Relaxed crystal structures

GaSn2Sb (I-42d), relaxed in r2SCAN+rVV10:
{"group": "I-42d", "cell": {"a": 6.331, "c": 12.716}, "sites": [["Ga", "4a", 0, 0, 0], ["Sn", "8d", 0.2192, 0.25, 0.125], ["Sb", "4b", 0, 0, 0.5]]}

NbGaSi (Cmcm), relaxed in r2SCAN+rVV10:
{"group": "Cmcm", "cell": {"a": 3.598, "b": 14.056, "c": 3.629}, "sites": [["Nb", "4c", 0, 0.0964, 0.25], ["Ga", "4c", 0, 0.7496, 0.25], ["Si", "4c", 0, 0.442, 0.25]]}

NiZnGa4 (I4/mcm), relaxed in r2SCAN+rVV10:
{"group": "I4/mcm", "cell": {"a": 6.097, "c": 9.72}, "sites": [["Ni", "4a", 0, 0, 0.25], ["Zn", "4c", 0, 0, 0], ["Ga", "16l", 0.1535, 0.6535, 0.1409]]}
